Relaxed crystal structures

RbSbClF3 (I-42m), relaxed in r2SCAN:
{"group": "I-42m", "cell": {"a": 9.819, "c": 10.868}, "sites": [["Rb", "4d", 0, 0.5, 0.25], ["Rb", "4e", 0, 0, 0.1993], ["Sb", "8i", 0.2878, 0.2878, 0.0436], ["Cl", "8f", 0.2903, 0, 0], ["F", "8i", 0.2157, 0.2157, 0.1964], ["F", "16j", 0.4669, 0.2726, 0.1281]]}

Rb2SbClF4 (Cmcm), relaxed in r2SCAN:
{"group": "Cmcm", "cell": {"a": 6.517, "b": 15.081, "c": 6.762}, "sites": [["Rb", "4c", 0, 0.459, 0.25], ["Rb", "4c", 0, 0.7534, 0.25], ["Sb", "4c", 0, 0.0794, 0.25], ["Cl", "4c", 0, 0.2441, 0.25], ["F", "16h", 0.2298, 0.1049, 0.041]]}

Rb2SbCl2F3 (Cmc21), relaxed in r2SCAN:
{"group": "Cmc2_1", "cell": {"a": 7.415, "b": 14.935, "c": 7.166}, "sites": [["Rb", "4a", 0, 0.4131, 0.31], ["Rb", "4a", 0, 0.7564, 0.1947], ["Sb", "4a", 0, 0.1047, 0.1694], ["F", "4a", 0, 0.2261, 0.2717], ["F", "8b", 0.1901, 0.1576, -0.0041], ["Cl", "8b", 0.2563, 0.0891, 0.4378]]}

RbSbClF5 (Cmcm), relaxed in r2SCAN:
{"group": "Cmcm", "cell": {"a": 7.441, "b": 8.237, "c": 10.361}, "sites": [["Rb", "4a", 0, 0, 0], ["Sb", "4c", 0, 0.3822, 0.25], ["Cl", "4c", 0, 0.6624, 0.25], ["F", "4c", 0, 0.1496, 0.25], ["F", "16h", 0.1788, 0.3707, 0.1189]]}

RbSbCl2F4 (C2/m), relaxed in r2SCAN:
{"group": "C2/m", "cell": {"a": 10.704, "b": 6.314, "c": 5.922, "beta": 119.5}, "sites": [["Rb", "2a", 0, 0, 0], ["Sb", "2d", 0, 0.5, 0.5], ["Cl", "4i", 0.334, 0, 0.6484], ["F", "8j", 0.1071, 0.2848, 0.748]]}

RbSbClF5 (Cmcm), relaxed in PBEsol:
{"group": "Cmcm", "cell": {"a": 6.92, "b": 9.266, "c": 10.542}, "sites": [["Rb", "4a", 0, 0, 0], ["Sb", "4c", 0, 0.3548, 0.25], ["Cl", "4c", 0, 0.6038, 0.25], ["F", "4c", 0, 0.1472, 0.25], ["F", "16h", 0.1951, 0.3454, 0.121]]}
